Relaxed structures: Mg2MnN3

A uniaxial stress strained Mg2MnN3 along [001]. Positive strain is tensile. Indices refer to the conventional cell of the ordered crystal (P-1). The atoms and the rest of the lattice relaxed, so that the only stress is the imposed one.

Mg2MnN3 (P-1), -1% uniaxial strain along [001], spin-polarized, relaxed in PBEsol (VASP):
{"group": "P-1", "cell": {"a": 5.174, "b": 5.315, "c": 5.842, "alpha": 85.6, "beta": 80.77, "gamma": 61.78}, "sites": [["Mg", "2i", 0.0797, 0.2058, 0.1257], ["Mg", "2i", 0.3541, 0.6026, 0.2272], ["Mn", "2i", 0.327, 0.0538, 0.6728], ["N", "2i", 0.0631, 0.3778, 0.7676], ["N", "2i", 0.3171, 0.9493, 0.3889], ["N", "2i", 0.3306, 0.8036, 0.8902]]}

Mg2MnN3 (P-1), -2% uniaxial strain along [001], spin-polarized, relaxed in PBEsol (VASP):
{"group": "P-1", "cell": {"a": 5.242, "b": 5.322, "c": 5.783, "alpha": 85.51, "beta": 80.73, "gamma": 61.49}, "sites": [["Mg", "2i", 0.0746, 0.2067, 0.1283], ["Mg", "2i", 0.3506, 0.6013, 0.2288], ["Mn", "2i", 0.3277, 0.0541, 0.6735], ["N", "2i", 0.0609, 0.3777, 0.7665], ["N", "2i", 0.3215, 0.9473, 0.3868], ["N", "2i", 0.328, 0.8026, 0.8897]]}

Mg2MnN3 (P-1), -3% uniaxial strain along [001], spin-polarized, relaxed in PBEsol (VASP):
{"group": "P-1", "cell": {"a": 5.3, "b": 5.332, "c": 5.724, "alpha": 85.46, "beta": 80.76, "gamma": 61.26}, "sites": [["Mg", "2i", 0.0702, 0.2081, 0.1308], ["Mg", "2i", 0.3478, 0.6005, 0.2301], ["Mn", "2i", 0.3283, 0.0542, 0.6741], ["N", "2i", 0.0591, 0.3772, 0.7654], ["N", "2i", 0.3253, 0.9458, 0.3845], ["N", "2i", 0.3259, 0.8013, 0.8887]]}

Mg2MnN3 (P-1), -3% uniaxial strain along [001], other dimensions held, spin-polarized, relaxed in PBEsol (VASP):
{"group": "P-1", "cell": {"a": 5.065, "b": 5.31, "c": 5.725, "alpha": 85.84, "beta": 81.22, "gamma": 62.3}, "sites": [["Mg", "2i", 0.0807, 0.2048, 0.1272], ["Mg", "2i", 0.357, 0.5977, 0.2306], ["Mn", "2i", 0.3289, 0.0556, 0.6748], ["N", "2i", 0.0676, 0.3812, 0.7667], ["N", "2i", 0.3103, 0.9462, 0.3925], ["N", "2i", 0.3353, 0.8057, 0.8942]]}
